Relaxed surfaces of NiWO4 (P2/c)

Miller indices refer to the conventional cell with roughly a = 4.6 Å, b = 5.7 Å, c = 4.9 Å, beta = 90.0°. A slab's termination, or an adsorbate's site, needn't be the most stable one. Unless it was free, the lattice is the bulk crystal's, which may come from another functional.

A (010) slab with CO added as an adsorbate (CNi16O65W16), relaxed in r2SCAN with the first 32 atoms held:
98
Lattice="-9.8051 0 0 -4.877 -9.1659 0 0 0 24.6815" pbc="T T F"
O -11.896 -8.038 6.121
O -6.993 -8.038 6.121
O -10.133 -5.711 6.122
O -5.23 -5.711 6.122
O -7.006 -3.455 6.12
O -2.104 -3.456 6.12
O -10.145 -1.128 6.121
O -5.242 -1.128 6.121
Ni -8.563 -6.875 6.508
Ni -3.66 -6.874 6.508
Ni -8.575 -2.292 6.508
Ni -3.673 -2.291 6.508
W -11.02 -4.582 7.18
W -6.118 -4.582 7.18
W -6.13 0 7.18
W -1.228 0 7.18
O -9.47 -8.128 7.656
O -4.567 -8.129 7.657
O -12.558 -5.62 7.657
O -7.655 -5.62 7.656
O -9.484 -3.545 7.656
O -4.581 -3.545 7.656
O -7.667 -1.038 7.657
O -2.764 -1.038 7.656
O -11.907 -8.164 8.867
O -7.004 -8.164 8.867
O -10.12 -5.586 8.867
O -5.217 -5.586 8.868
O -7.017 -3.582 8.867
O -2.114 -3.582 8.867
O -10.133 -1.003 8.867
O -5.23 -1.003 8.867
W -8.569 -4.584 9.296
W -3.667 -4.584 9.295
W -8.581 -0.001 9.296
W -3.678 -0.002 9.295
Ni -11.014 -6.876 10.19
Ni -6.112 -6.878 10.185
Ni -11.023 -2.294 10.191
Ni -6.126 -2.289 10.189
O -9.317 -7.98 10.412
O -4.413 -7.976 10.411
O -12.71 -5.771 10.411
O -7.809 -5.775 10.411
O -9.329 -3.396 10.414
O -4.429 -3.393 10.408
O -7.821 -1.186 10.415
O -2.915 -1.191 10.409
O -11.765 -7.97 11.782
O -6.857 -7.981 11.768
O -10.261 -5.778 11.77
O -5.362 -5.77 11.755
O -6.888 -3.388 11.762
O -1.975 -3.401 11.77
O -10.262 -1.192 11.764
O -5.37 -1.178 11.765
Ni -8.561 -6.883 11.987
Ni -3.66 -6.872 11.986
Ni -8.575 -2.29 11.998
Ni -3.672 -2.292 11.979
W -10.993 -9.158 12.893
W -11.032 -4.597 12.887
W -6.129 -4.587 12.871
W -1.211 -0.001 12.884
O -9.437 -8.17 13.317
O -4.539 -8.156 13.31
O -12.588 -5.584 13.309
O -7.681 -5.589 13.301
O -9.479 -3.589 13.318
O -4.58 -3.574 13.293
O -7.671 -0.986 13.325
O -2.761 -1.019 13.297
O -7.005 -8.146 14.519
O -10.118 -5.635 14.53
O -5.235 -5.61 14.502
O -2.135 -3.558 14.534
O -7.051 -3.545 14.513
O -5.209 -1.053 14.511
O -10.097 -1.03 14.518
O -11.891 -8.1 14.57
W -13.438 -9.142 15.001
W -8.576 -4.595 14.987
W -3.704 -4.558 14.986
W -3.652 -0.043 14.989
Ni -6.111 -6.876 15.661
Ni -10.999 -2.3 15.654
Ni -6.151 -2.282 15.661
Ni -10.996 -6.845 15.808
O -4.594 -3.435 16.048
O -2.762 -1.169 16.047
O -9.393 -8.112 16.078
O -4.546 -8.031 16.058
O -12.703 -5.71 16.062
O -7.688 -5.726 16.05
O -9.455 -3.477 16.069
O -7.7 -1.118 16.069
C -10.432 -6.067 17.512
O -10.169 -5.704 18.544
